Relaxed structures: IrV on amorphous ZrO2

The learned potential PET-MAD made the oxide and the electrode by melting and quenching. DFT then relaxed the atoms toward forces of 0.1 eV/Å.

A periodic stack of oxide and electrode (Ir44O84V43Zr42), relaxed in r2SCAN:
213
Lattice="10.5 0 0 0 10.5 0 0 0 26.062" pbc="T T T"
O 8.741 1.118 0.031
O 3.397 7.468 0.038
Zr 3.423 2.46 0.092
O 6.85 5.512 0.09
Zr 1.317 6.329 0.248
Zr 4.183 9.481 0.292
Zr 9.403 9.572 0.666
Zr 10.168 2.586 0.967
O 0.675 4.495 1.044
O 8.251 7.857 0.995
O 0.427 8.023 1.172
O 3.635 0.653 1.283
Zr 6.859 1.381 1.305
O 5.219 2.892 1.31
O 0.308 0.541 1.466
O 8.024 3.082 1.547
O 5.483 8.598 1.561
O 4.995 5.82 1.801
O 7.891 10.155 1.911
O 2.522 2.7 2.096
Zr 6.858 4.754 2.06
O 2.204 6.269 2.176
O 2.833 8.997 2.192
Zr 2.05 0.409 2.628
Zr 4.042 7.369 2.757
Zr 7.251 8.303 2.751
O 10.293 2.944 3.026
O 7.833 6.167 3.03
Zr 1.429 4.376 3.055
Zr 0.945 7.766 3.186
O 6.039 1.292 3.251
Zr 4.391 2.679 3.311
O 9.367 8.235 3.562
O 5.942 4.089 3.714
O 0.181 5.893 3.704
O 0.943 9.743 3.897
O 3.3 4.36 3.983
O 5.595 7.71 3.968
O 3.064 1.176 4.226
O 8.791 0.98 4.414
O 2.755 7.446 4.448
O 7.415 9.437 4.543
O 1.145 3.605 5.029
Zr 9.094 6.41 4.953
Zr 9.649 9.764 5.011
Zr 9.752 2.723 5.071
Zr 6.798 0.943 5.167
O 7.622 2.849 5.426
O 4.728 2.659 5.518
O 7.056 6.157 5.513
O 5.144 10.207 5.56
O 0.303 7.672 5.689
Zr 6.226 4.311 5.791
Zr 6.407 8.131 5.878
O 0.234 1.166 6.033
Zr 2.898 3.986 5.987
O 9.336 4.69 6.081
Zr 3.567 0.604 6.243
O 4.482 5.4 6.387
Zr 2.222 7.439 6.394
O 2.235 9.522 6.731
O 1.805 5.474 6.904
O 4.687 8.012 7.036
Ir 9.105 8.2 7.035
O 2.522 2.319 7.184
V 0.622 1.368 7.804
V 8.869 4.893 7.913
Ir 7.526 9.928 7.893
V 4.864 6.278 8.056
Ir 8.432 1.948 8.217
Ir 5.803 1.599 8.287
V 5.358 9.114 8.475
Ir 6.643 4.172 8.626
V 1.868 9.462 8.59
Ir 7.27 6.833 8.718
V 1.516 5.157 8.772
V 3.455 2.513 8.9
Ir 10.279 7.274 9.08
Ir 0.081 3.27 9.207
Ir 9.975 10.222 9.185
Ir 3.709 0.218 9.273
Ir 2.699 7.321 9.414
Ir 4.017 4.765 9.668
V 7.379 0.624 10.126
V 8.289 3.171 10.278
V 7.973 8.661 10.377
V 9.001 5.792 10.504
Ir 5.247 7.807 10.451
V 6.141 5.562 10.751
V 1.24 1.006 10.879
Ir 5.764 2.83 10.871
Ir 2.108 3.413 11.011
V 0.499 8.635 10.997
Ir 1.004 5.97 11.097
Ir 5.466 10.304 11.25
Ir 2.945 9.197 11.361
V 3.544 1.332 11.52
V 9.483 0.365 11.67
Ir 10.088 3.751 11.829
Ir 3.63 6.276 11.925
Ir 7.407 7.247 12.285
V 4.259 3.967 12.44
Ir 7.552 4.534 12.477
V 7.902 2.043 12.578
V 4.919 8.332 12.948
V 9.887 6.162 13.046
Ir 9.618 8.643 12.969
Ir 7.342 10.013 13.04
V 1.271 10.317 13.03
V 1.728 4.686 13.212
Ir 1.699 7.603 13.171
Ir 5.397 1.288 13.462
Ir 2.607 2.172 13.569
Ir 10.429 1.888 13.707
Ir 5.593 6.006 13.85
Ir 3.428 9.794 14.191
V 6.267 3.376 14.285
V 9.307 3.88 14.451
V 8.066 5.921 14.623
V 3.162 6.348 14.738
V 7.089 8.166 14.717
V 9.609 10.366 14.823
V 7.807 1.434 14.929
Ir 3.909 4.083 15.01
Ir 0.683 5.941 15.223
V 1.125 8.712 15.239
V 1.264 3.512 15.418
V 5.774 10.125 15.394
V 4.035 1.41 15.642
Ir 1.472 0.865 15.664
Ir 9.332 7.934 15.685
Ir 4.814 7.857 15.893
V 5.938 5.47 16.208
Ir 7.782 3.53 16.346
V 3.07 9.667 16.786
Ir 7.912 10.075 16.759
Ir 5.323 2.898 17.014
V 9.818 1.838 17.076
Ir 8.117 6.067 17.142
Ir 2.423 7.178 17.143
Ir 10.089 4.483 17.171
Ir 2.652 2.859 17.289
Ir 0.118 9.776 17.348
V 4.09 5.234 17.558
V 6.879 8.062 17.64
V 0.053 7.278 17.701
V 7.313 1.527 17.874
V 1.719 4.905 18.014
V 4.662 0.576 18.19
V 2.018 0.775 18.343
Ir 4.519 8.457 18.415
O 8.917 1.842 18.874
O 6.779 3.597 19.224
O 4.619 5.101 19.442
O 6.264 1.014 19.523
Zr 6.66 5.731 19.514
O 10.229 7.362 19.544
O 7.168 7.833 19.507
O 3.584 1.222 19.752
O 1.765 5.149 19.84
Zr 4.917 2.902 19.984
Zr 3.164 6.728 20.026
O 1.237 0.486 20.142
Zr 10.427 9.377 20.055
Zr 10.23 5.438 20.253
Zr 6.543 9.586 20.416
Zr 8.271 2.865 20.486
O 10.371 3.289 20.583
O 8.299 4.967 20.591
O 4.702 8.279 20.649
O 1.959 8.33 20.788
O 8.593 10.107 20.778
Zr 1.653 2.467 21.142
Zr 3.325 9.967 21.077
O 3.431 3.414 21.431
O 6.303 2.929 21.588
O 6.059 5.934 21.553
O 5.062 0.182 21.917
O 0.196 6.063 22.089
O 3.211 6.215 22.111
O 10.384 8.727 22.151
O 6.913 8.567 22.298
O 2.263 0.841 22.357
O 8.715 3.383 22.656
Zr 5.174 7.415 22.711
O 1.271 3.524 22.948
Zr 6.749 4.438 22.918
Zr 1.585 7.688 22.873
O 3.467 8.633 22.906
Zr 8.68 9.563 22.873
O 7.357 0.591 23.288
Zr 3.064 4.459 23.361
O 10.024 0.692 23.518
O 8.167 5.746 23.579
Zr 10.13 4.898 23.739
Zr 5.382 1.147 23.77
O 5.031 5.349 23.791
O 4.003 2.699 24.104
Zr 1.535 0.452 24.171
Zr 8.56 2.005 24.194
O 1.65 5.937 24.214
O 6.646 2.852 24.329
O 1.284 9.017 24.473
O 5.868 7.591 24.72
O 3.611 0.254 24.764
O 8.775 8.907 24.822
O 9.719 3.428 25.14
O 9.928 6.24 25.326
Zr 7.96 6.995 25.263
O 1.514 1.921 25.632
O 3.281 4.59 25.698
O 5.865 0.468 25.786
Zr 4.818 6.011 25.823

A periodic stack of oxide and electrode (Ir44O84V43Zr42), relaxed in r2SCAN:
213
Lattice="10.5 0 0 0 10.5 0 0 0 26.6495" pbc="T T T"
O 7.948 9.275 0.216
Zr 2.09 3.125 0.272
Zr 6.956 5.23 0.432
O 2.703 1.26 0.818
Zr 9.231 2.698 0.775
O 5.242 0.847 1.024
O 3.218 6.355 0.953
O 0.377 4.269 1.087
Zr 1.982 8.036 1.312
O 7.833 1.373 1.532
Zr 9.2 8.282 1.488
O 0.24 1.767 1.57
O 0.232 6.716 1.578
O 3.486 9.378 1.811
O 8.294 4.216 1.91
O 0.547 9.342 1.881
O 3.342 3.534 1.991
O 5.803 4.96 2.114
Zr 3.991 1.631 2.517
O 8.233 7.002 2.698
Zr 3.83 5.464 2.753
O 8.804 9.674 2.947
Zr 10.387 5.221 2.962
O 6.241 9.249 2.952
Zr 0.076 0.446 3.08
O 5.941 2.416 3.063
O 2.538 7.376 3.277
Zr 7.048 0.613 3.493
O 2.131 1.032 3.587
Zr 6.953 4.045 3.579
O 5.083 6.974 3.581
O 1.723 4.786 3.743
Zr 4.233 8.89 3.696
O 8.972 1.683 3.865
O 4.757 0.4 4.034
Zr 7.215 7.981 4.158
O 9.203 4.323 4.414
O 10.392 6.757 4.355
O 4.48 4.499 4.491
O 7.092 5.745 4.871
O 0.223 10.494 5.14
Zr 1.644 7.391 5.244
O 2.734 9.19 5.165
O 7.616 10.027 5.165
O 7.009 2.6 5.442
Zr 2.227 0.704 5.623
Zr 2.439 4.128 5.566
O 5.525 8.171 5.578
Zr 9.317 2.526 5.673
O 0.914 2.638 5.726
Zr 5.226 6.122 5.737
O 3.534 2.407 5.791
O 3.132 6.172 5.843
Zr 9.201 5.85 5.97
O 8.357 7.724 5.992
O 0.788 5.461 6.428
Zr 9.224 9.631 6.36
O 0.408 8.296 6.606
Zr 5.419 2.519 6.707
O 8.763 4.08 6.98
O 9.258 1.082 7.093
O 5.25 4.522 7.108
Ir 4.251 10.456 7.622
Ir 5.253 8.155 7.757
Ir 7.686 7.013 7.984
V 1.216 5.456 8.244
Ir 1.718 2.762 8.316
V 0.698 8.521 8.442
Ir 3.249 6.603 8.606
V 8.152 4.574 8.65
V 9.949 0.94 8.836
V 5.729 5.538 8.809
Ir 1.972 0.026 8.914
Ir 6.753 0.535 9.299
Ir 8.947 9.069 9.264
V 3.427 3.943 9.441
Ir 9.981 6.455 9.374
V 4.257 1.21 9.547
Ir 5.851 3.039 9.54
V 6.49 8.575 9.691
V 3.752 8.773 9.762
Ir 8.475 2.467 9.908
V 0.083 3.79 9.884
V 1.738 1.872 10.612
Ir 7.654 6.327 10.574
V 1.639 8.038 10.681
V 3.303 6.072 10.863
Ir 0.181 10.268 10.958
V 8.218 0.178 11.247
Ir 5.309 10.104 11.364
Ir 5.606 4.795 11.469
Ir 5.248 7.356 11.471
V 9.775 7.848 11.614
V 6.212 1.885 11.707
V 7.918 3.884 11.704
Ir 1.814 4.232 11.695
V 2.76 0.114 11.763
V 3.996 2.927 11.828
Ir 9.912 5.342 11.845
V 10.209 2.242 12.182
Ir 7.513 8.583 12.259
Ir 1.61 6.606 12.915
V 3.919 8.748 13.018
V 7.455 5.959 13.087
Ir 1.269 9.094 13.143
Ir 2.02 2.045 13.313
V 9.423 9.982 13.335
Ir 3.831 5.338 13.388
Ir 7.901 1.606 13.466
Ir 4.52 0.927 13.694
Ir 6.262 3.713 13.961
Ir 9.098 4.012 14.068
V 6.593 9.996 14.089
V 1.056 4.202 14.151
Ir 5.61 7.259 14.243
V 10.193 6.333 14.544
V 3.909 3.313 14.625
Ir 10.294 1.564 14.685
V 2.337 0.06 14.801
Ir 8.235 7.81 14.766
V 2.653 7.531 15.017
V 0.064 8.978 15.276
V 7.506 5.24 15.606
Ir 4.451 9.346 15.57
Ir 8.523 10.383 15.748
V 4.716 5.692 15.849
V 8.083 2.476 15.961
Ir 1.902 2.49 16.075
Ir 2.395 5.07 16.176
V 4.222 1.397 16.275
Ir 5.71 3.451 16.626
Ir 9.988 4.584 16.571
V 6.457 8.059 16.62
Ir 0.816 6.965 16.723
V 0.475 0.649 16.871
V 8.823 6.964 17.019
Ir 2.121 9.291 16.988
Ir 6.294 0.176 17.12
Ir 3.949 7.223 17.451
Ir 6.418 5.924 17.715
Ir 10.062 8.989 17.782
V 3.519 3.727 17.861
Ir 8.633 1.302 17.979
V 0.143 2.853 18.076
V 4.221 9.807 18.171
Ir 2.85 1.217 18.335
V 8.075 4.048 18.297
V 7.859 9.274 18.336
V 6.297 2.195 18.498
O 0.705 3.209 19.72
O 3.503 4.282 19.73
O 4.189 8.812 19.727
O 7.903 8.616 19.984
O 8.431 3.96 20.128
Zr 3.088 6.349 20.066
O 5.784 2.643 20.192
Zr 10.134 8.252 20.243
O 1.719 7.954 20.57
Zr 6.024 8.552 20.826
Zr 3.83 2.574 20.939
O 9.746 6.346 21.023
Zr 10.429 4.356 21.115
Zr 2.734 9.689 21.102
O 10.052 9.986 21.125
O 4.6 6.728 21.263
O 2.432 1.184 21.548
O 1.769 5.334 21.514
Zr 7.217 3.1 21.628
O 6.885 10.106 21.84
O 7.07 7.145 21.877
O 4.451 9.47 22.109
O 5.268 1.805 22.502
O 6.059 4.266 22.718
O 8.807 4.342 22.672
Zr 8.859 10.278 22.701
O 8.234 1.823 22.759
O 0.612 3.346 22.819
Zr 8.826 6.444 22.901
O 3.172 3.19 22.984
Zr 5.587 6.243 23.016
O 1.803 9.687 23.063
O 9.668 8.329 23.192
Zr 5.589 -0.001 23.518
Zr 1.851 1.325 23.537
Zr 2.054 4.882 23.57
O 10.339 0.817 23.697
O 2.495 6.95 23.798
O 0.058 6.055 24.063
Zr 9.551 2.778 24.18
O 4.171 5.221 24.197
Zr 1.011 8.17 24.179
O 7.479 9.672 24.227
O 7.348 6.406 24.26
O 5.128 7.736 24.267
Zr 4.991 3.135 24.367
O 3.505 0.635 24.557
O 6.088 1.499 24.892
O 0.992 2.53 25.208
Zr 6.94 8.034 25.504
Zr 3.774 6.695 25.623
O 9.212 4.168 25.749
O 1.878 5.202 25.694
O 8.678 1.658 25.751
O 3.657 3.167 25.786
O 6.306 4.032 25.759
O 5.561 9.65 25.779
O 2.843 8.543 26.025
O 0.386 7.901 26.097
Zr 10.431 5.779 26.238
Zr 7.024 0.593 26.489
Zr 3.81 10.378 26.496
O 8.441 6.712 26.634
O 5.678 6.766 26.575

A periodic stack of oxide and electrode (Ir44O84V43Zr42), relaxed in r2SCAN:
213
Lattice="10.5 0 0 0 10.5 0 0 0 26.2587" pbc="T T T"
Zr 4.717 1.123 0.086
Zr 7.897 2.783 0.08
O 9.79 3.71 0.246
Zr 7.61 9.848 0.192
Zr 3.808 4.46 0.254
O 1.735 8.565 0.443
O 9.735 9.265 0.504
O 0.816 1.185 0.563
O 8.72 1.025 0.697
O 3.262 0.182 1.021
O 3.145 6.246 1.155
O 7.541 6.599 1.306
O 6.195 0.428 1.354
O 0.044 6.232 1.529
O 1.931 3.926 1.71
O 4.816 8.543 1.679
Zr 5.445 6.65 1.813
Zr 2.318 1.842 2.026
O 4.327 2.264 2.048
O 7.732 3.481 1.996
Zr 2.788 8.961 2.096
Zr 10.054 0.16 2.199
O 7.916 9.226 2.215
Zr 9.988 4.279 2.261
O 4.689 4.826 2.442
Zr 9.023 7.384 2.591
O 0.096 2.309 2.793
O 1.592 0.08 2.945
Zr 5.93 2.993 2.975
Zr 2.564 5.413 3.085
O 0.023 8.727 3.069
Zr 5.989 9.744 3.091
O 8.887 5.493 3.416
O 2.807 7.367 3.508
O 6.278 7.434 3.569
O 4.098 10.096 3.709
O 6.682 1.225 3.761
O 0.726 4.611 3.998
O 9.511 0.47 4.178
O 2.558 2.279 4.182
O 8.923 7.64 4.736
O 5.454 3.46 4.793
Zr 0.463 2.461 4.879
O 3.273 5.308 5.034
O 6.75 9.53 5.038
Zr 2.969 0.446 5.157
Zr 0.127 9.095 5.15
Zr 7.836 0.658 5.327
Zr 9.711 5.541 5.416
O 9.287 3.386 5.46
O 0.812 6.93 5.466
Zr 6.942 7.476 5.47
O 2.224 9.063 5.48
O 0.962 0.67 5.809
O 7.571 5.562 5.795
Zr 2.931 7.202 5.854
Zr 3.842 3.545 6.02
O 4.939 7.782 6.145
O 1.67 3.384 6.437
O 9.081 9.71 6.406
O 3.972 1.558 6.451
O 7.274 1.916 6.774
Zr 7.33 3.925 7.027
O 5.224 4.394 7.281
Ir 0.574 7.072 7.561
V 5.181 8.139 7.954
V 9.466 8.81 7.976
Ir 0.97 0.28 8.201
V 1.122 3.41 8.171
Ir 7.981 0.53 8.291
Ir 9.72 4.863 8.328
Ir 7.38 7.091 8.53
Ir 3.427 1.67 8.691
Ir 3.249 7.188 8.86
V 4.882 4.984 9.006
Ir 5.337 10.27 8.951
V 2.92 9.76 9.223
V 1.633 5.531 9.511
Ir 9.304 2.562 9.665
Ir 7.406 4.685 9.659
Ir 0.777 8.449 9.795
V 7.626 9.053 9.797
V 9.538 6.695 9.909
V 9.771 0.06 10.102
V 1.343 1.616 10.124
V 7.087 1.249 10.268
V 5.611 6.997 10.366
Ir 2.795 3.642 10.451
Ir 5.481 3.063 10.568
V 0.031 4.172 10.935
V 4.079 1.006 10.966
Ir 3.42 8.11 11.4
Ir 5.867 9.717 11.47
Ir 1.685 10.185 11.642
Ir 0.994 6.489 11.827
V 7.896 3.159 11.882
Ir 8.807 5.597 11.903
Ir 6.149 5.344 12.034
V 10.003 8.617 11.975
Ir 10.34 1.853 12.139
V 3.387 5.73 12.127
V 8.335 0.009 12.174
Ir 7.651 7.873 12.312
V 4.385 3.408 12.619
V 5.997 1.379 12.931
V 2.454 1.716 12.89
Ir 1.509 3.986 12.979
V 5.229 7.704 13.189
Ir 3.894 9.907 13.32
V 1.809 8.45 13.505
Ir 9.41 3.9 13.813
V 9.991 6.662 13.99
Ir 6.627 9.721 14.033
Ir 0.221 10.45 13.97
Ir 8.442 1.47 14.198
Ir 6.65 3.508 14.21
V 7.461 5.957 14.165
Ir 4.729 5.396 14.306
Ir 1.968 6.239 14.534
V 8.942 8.891 14.587
Ir 4.368 1.793 14.762
V 0.503 2.313 14.847
V 2.934 3.84 14.97
V 2.416 0.146 15.177
V 3.397 8.069 15.424
Ir 5.95 7.43 15.553
V 6.714 1.18 15.866
V 4.893 9.99 15.851
Ir 10.059 5.233 16.036
Ir 0.699 8.324 15.983
V 8.58 3.341 16.2
V 5.226 3.373 16.419
V 8.716 7.088 16.459
Ir 6.832 5.224 16.645
Ir 7.275 9.238 16.638
V 4.221 5.924 16.747
Ir 0.506 0.41 16.751
Ir 2.441 2.14 16.813
Ir 1.806 4.697 16.871
Ir 8.632 0.94 17.355
V 2.11 7.036 17.544
V 2.475 9.612 17.631
V 0.129 2.745 17.686
V 4.529 1.195 17.79
Ir 4.727 8.462 17.814
V 9.434 9.029 17.841
Ir 6.815 2.699 18.032
Ir 3.916 3.945 18.203
V 8.404 4.919 18.4
V 6.592 0.081 18.53
Ir 7.37 7.384 18.532
O 0.024 2.558 19.507
O 2.153 6.8 19.451
O 2.16 10.064 19.493
O 10.076 8.868 19.65
O 4.408 1.456 19.761
O 7.385 4.03 19.808
Zr 0.333 0.432 19.9
Zr 4.232 6.605 19.885
O 4.58 4.594 19.97
Zr 4.167 9.93 20.096
O 9.753 5.181 20.263
O 6.377 10.137 20.304
Zr 5.635 2.949 20.649
Zr 0.471 7.006 20.591
Zr 8.032 8.923 20.647
O 6.539 6.776 20.798
O 4.405 8.2 21.138
Zr 0.38 3.567 21.295
O 9.214 0.184 21.374
O 1.307 1.608 21.417
Zr 7.923 5.37 21.391
O 1.433 8.304 21.74
O 1.301 5.358 21.771
O 9.164 7.359 21.788
O 4.135 2.975 22.164
O 9.199 3.271 22.248
O 6.457 4.227 22.223
O 4.085 5.999 22.174
O 3.784 10.461 22.192
O 6.565 1.594 22.272
O 7.042 8.982 22.613
Zr 5.595 7.239 22.655
Zr 2.805 1.663 22.848
Zr 8.664 1.391 23.001
Zr 2.479 8.78 23.314
O 1.606 3.304 23.44
Zr 2.699 5.159 23.363
O 7.363 6.416 23.398
Zr 5.617 10.379 23.361
O 4.55 8.567 23.746
Zr 8.916 8.052 23.777
Zr 5.848 3.17 23.873
O 1.997 0.115 24.147
O 4.532 1.496 24.222
O 2.405 6.956 24.25
O 0.453 8.491 24.318
O 8.9 10.091 24.268
O 10.213 1.739 24.426
O 4.261 4.401 24.471
O 7.33 1.698 24.587
O 7.492 4.208 24.883
O 9.567 6.503 25.075
O 7.505 8.125 25.296
O 5.852 10.153 25.318
Zr 0.239 10.333 25.305
Zr 0.953 3.001 25.517
O 1.784 4.922 25.458
Zr 7.489 6.088 25.584
Zr 0.969 6.893 25.897
O 2.909 2.546 26.091
O 5.513 5.864 26.188
O 5.688 2.994 26.253

A periodic stack of oxide and electrode (Ir44O84V43Zr42), relaxed in r2SCAN:
213
Lattice="10.5 0 0 0 10.5 0 0 0 26.0441" pbc="T T T"
Zr 3.186 9.226 0.123
Zr 10.377 7.333 0.155
Zr 7.027 8.695 0.176
O 7.778 0.139 0.312
O 5.863 4.026 0.349
Zr 7.581 5.318 0.312
O 8.485 3.192 0.439
O 2.162 5.811 0.364
Zr 6.752 2.061 0.553
Zr 4.308 5.661 0.739
O 8.291 7.247 1.034
O 10.204 1.383 1.277
O 0.413 3.841 1.535
O 3.759 7.713 1.48
O 10.227 9.159 1.5
O 2.381 10.375 1.47
O 5.244 1.535 1.789
O 6.103 9.11 2.047
O 3.437 4.242 2.07
O 0.283 6.755 2.128
O 8.19 4.827 2.276
O 5.655 6.088 2.283
Zr 1.578 5.224 2.449
O 7.632 1.914 2.487
Zr 0.837 0.218 2.63
Zr 9.273 3.079 2.69
Zr 4.075 2.484 3.164
Zr 4.928 7.868 3.203
Zr 6.69 0.258 3.263
Zr 9.494 8.028 3.308
O 2.211 1.604 3.443
O 8.604 9.9 3.43
Zr 6.973 5.248 3.807
O 10.191 1.582 3.944
O 7.76 7.19 3.852
O 0.363 4.196 4.022
O 2.666 6.155 4.029
O 5.501 3.818 4.114
O 4.9 0.933 4.247
O 0.586 9.283 4.17
O 3.429 8.805 4.516
O 8.337 3.701 4.633
O 6.075 9.182 4.622
O 5.431 6.517 4.798
O 3.042 3.415 4.931
O 0.01 6.768 4.896
Zr 1.208 2.615 5.036
O 7.615 1.088 5.065
Zr 9.341 0.172 5.331
Zr 1.846 7.723 5.306
Zr 4.045 5.088 5.4
O 8.829 8.683 5.678
Zr 4.552 10.108 5.84
Zr 9.694 5.18 5.898
O 7.644 5.665 5.876
Zr 7.018 7.648 5.897
Zr 6.892 2.784 6.016
O 0.662 0.994 6.223
O 3.216 6.543 6.531
O 5.662 1.149 6.661
O 0.553 3.775 6.677
O 5.184 3.94 6.691
O 5.284 8.416 6.757
V 9.618 8.492 7.361
V 4.005 7.682 7.808
V 0.848 0.467 7.97
Ir 1.642 8.611 8.085
Ir 8.121 2.48 8.333
V 6.22 0.974 8.374
Ir 10.193 6.396 8.441
V 0.863 3.839 8.517
V 5.336 4.048 8.502
Ir 7.552 5.146 8.521
Ir 8.71 10.219 8.634
Ir 3.648 10.428 8.712
V 7.858 7.594 8.962
Ir 5.157 6.471 9.367
Ir 2.296 2.111 9.503
V 1.832 6.467 9.514
Ir 6.046 9.271 9.52
Ir 3.218 4.498 9.685
Ir 10.19 1.694 9.755
Ir 4.877 2.084 9.972
V 10.335 8.607 9.989
Ir 9.609 4.287 10.13
V 3.65 8.671 10.362
V 7.255 3.435 10.549
Ir 1.521 10.259 10.524
Ir 7.415 0.904 10.821
Ir 7.533 5.939 10.917
V 9.856 6.683 11.211
Ir 8.198 8.755 11.191
V 5.35 4.656 11.338
V 9.705 0.214 11.69
V 3.469 6.209 11.708
Ir 1.564 7.772 11.682
V 3.43 0.641 11.799
Ir 1.206 4.854 11.85
Ir 5.661 7.444 11.842
V 1.086 2.21 11.914
V 5.647 9.922 11.851
Ir 3.455 3.314 12.17
V 5.86 2.143 12.393
Ir 8.626 2.428 12.681
V 9.224 4.849 12.684
Ir 3.684 8.748 13.139
Ir 7.937 7.134 13.238
Ir 1.32 10.16 13.22
V 9.919 8.595 13.376
Ir 6.891 4.438 13.468
Ir 7.666 10.297 13.514
V 1.035 6.475 13.723
Ir 4.735 5.919 13.818
V 4.99 0.57 14.013
Ir 2.825 1.699 14.131
V 10.209 1.306 14.242
Ir 0.373 3.678 14.242
V 2.703 4.628 14.257
V 5.851 8.281 14.33
V 4.763 3.443 14.589
V 6.994 2.02 14.683
Ir 9.555 6.154 15.122
Ir 2.744 7.091 15.314
V 8.601 3.799 15.437
V 3.477 9.728 15.378
Ir 6.871 6.225 15.522
V 0.759 8.434 15.526
V 8.456 8.447 15.493
Ir 1.299 0.343 15.916
Ir 6.444 10.098 16.002
Ir 8.944 0.36 16.076
V 2.389 2.925 16.195
Ir 4.66 1.514 16.513
V 0.94 5.323 16.464
Ir 6.282 3.844 16.602
Ir 0.002 2.584 16.743
Ir 4.909 7.802 16.657
Ir 3.743 5.174 16.93
V 7.255 1.737 17.268
Ir 10.187 7.554 17.472
V 8.268 5.761 17.554
Ir 7.359 8.12 17.703
Ir 2.565 9.102 17.654
V 10.367 9.991 17.814
V 4.858 9.872 17.919
V 4.437 3.246 18.144
V 5.921 5.945 18.142
V 2.122 6.744 18.069
V 2.455 1.187 18.173
V 1.69 3.673 18.38
O 7.396 1.564 19.093
O 7.587 5.097 19.248
Zr 7.617 9.921 19.517
O 0.017 3.46 19.59
O 5.509 9.998 19.648
O 9.898 10.232 19.731
O 5.109 3.469 19.911
O 5.48 6.464 19.938
O 2.406 0.769 20.04
O 1.814 6.706 19.962
Zr 0.335 1.597 20.28
Zr 7.394 3.27 20.294
O 2.406 4.304 20.258
Zr 0.459 8.391 20.258
O 9.694 6.828 20.441
Zr 0.39 5.174 20.578
Zr 3.386 2.536 20.778
Zr 3.829 9.824 20.804
Zr 7.535 6.57 20.887
Zr 3.952 5.601 21.019
O 7.73 8.62 21.058
O 8.926 1.992 21.156
O 2.133 8.927 21.356
O 8.612 4.733 21.488
O 4.253 0.98 21.909
O 1.518 2.08 21.966
O 6.62 3.034 22.135
O 5.711 5.958 22.344
O 3.907 3.958 22.353
O 10.401 8.813 22.367
O 7.033 0.184 22.532
O 0.686 5.032 22.532
O 3.048 6.624 22.538
O 4.652 8.928 22.501
O 8.274 6.948 22.867
Zr 8.39 9.049 23.036
Zr 8.213 1.864 23.06
Zr 1.753 8.519 23.358
Zr 9.269 5.293 23.451
Zr 5.276 0.185 23.656
Zr 2.299 1.791 23.808
Zr 5.538 3.762 23.798
Zr 5.095 7.251 23.767
O 9.233 0.308 23.866
O 9.484 3.22 23.92
O 2.786 10.274 23.992
O 6.586 8.745 24.138
Zr 2.218 5.497 24.174
O 0.669 6.849 24.227
O 4.238 2.096 24.3
O 7.313 4.802 24.317
O 6.659 1.942 24.506
O 1.725 3.621 24.723
O 4.268 5.26 24.665
O 3.265 7.67 24.719
O 0.779 1.31 25.073
O 8.986 8.573 25.124
O 1.07 9.012 25.415
O 9.571 5.439 25.573
O 4.977 9.926 25.591
Zr 10.467 3.069 25.764
O 5.955 6.847 25.76
Zr 9.901 10.395 25.814
